Relaxed surfaces of PtNb2Te6 (C2/m)

Miller indices refer to the conventional cell with roughly a = 13.6 Å, b = 3.6 Å, c = 11.3 Å, beta = 117.8°. A slab's termination, or an adsorbate's site, needn't be the most stable one. Unless it was free, the lattice is the bulk crystal's, which may come from another functional.

A (20-1) slab (4 Nb, 2 Pt and 12 Te atoms), relaxed in r2SCAN+rVV10:
18
Lattice="3.5724 0 0 1.7862 10.131 0 0 0 25.7445" pbc="T T F"
Te 3.572 9.735 7.365
Te 1.786 3.229 7.88
Te 3.572 6.385 8.024
Nb 1.786 8.349 9.047
Pt 1.786 1.149 9.484
Nb 3.572 4.089 9.882
Te 1.786 6.048 10.927
Te 3.572 9.18 11.061
Te 1.786 2.732 11.571
Te 3.572 0.659 14.174
Te 3.572 4.341 14.683
Te 1.786 7.474 14.818
Nb 3.572 9.432 15.862
Pt 3.572 2.242 16.261
Nb 1.786 5.173 16.697
Te 3.572 7.136 17.721
Te 3.572 0.162 17.865
Te 3.572 3.787 18.379

A (40-3) slab (8 Nb, 4 Pt and 24 Te atoms), relaxed in r2SCAN+rVV10:
36
Lattice="3.5724 0 0 1.7862 22.4443 0 0 0 28.2946" pbc="T T F"
Te 3.572 7.931 7.516
Te 3.572 4.243 8.015
Te 3.572 11.41 9.004
Nb 1.786 9.301 9.2
Te 3.572 1.203 9.604
Pt 3.572 6.318 9.619
Nb 1.786 3.38 10.015
Te 3.572 20.562 10.397
Te 3.572 16.911 11.02
Te 3.572 8.435 11.173
Te 3.572 4.75 11.717
Nb 1.786 21.992 12.046
Te 1.786 1.727 12.478
Pt 3.572 19.049 12.547
Te 3.572 13.914 12.716
Nb 1.786 16.1 13.046
Te 1.786 10.918 13.608
Te 3.572 21.192 14.056
Te 1.786 7.256 14.239
Te 3.572 17.53 14.687
Nb 3.572 12.348 15.249
Te 1.786 14.533 15.579
Pt 1.786 9.399 15.747
Te 1.786 4.276 15.817
Nb 3.572 6.455 16.248
Te 3.572 1.254 16.577
Te 1.786 20.012 17.121
Te 1.786 11.537 17.274
Te 1.786 7.886 17.898
Nb 1.786 2.624 18.28
Te 3.572 4.801 18.69
Pt 1.786 22.13 18.676
Nb 3.572 19.147 19.094
Te 1.786 17.037 19.291
Te 3.572 1.761 20.28
Te 1.786 20.517 20.779
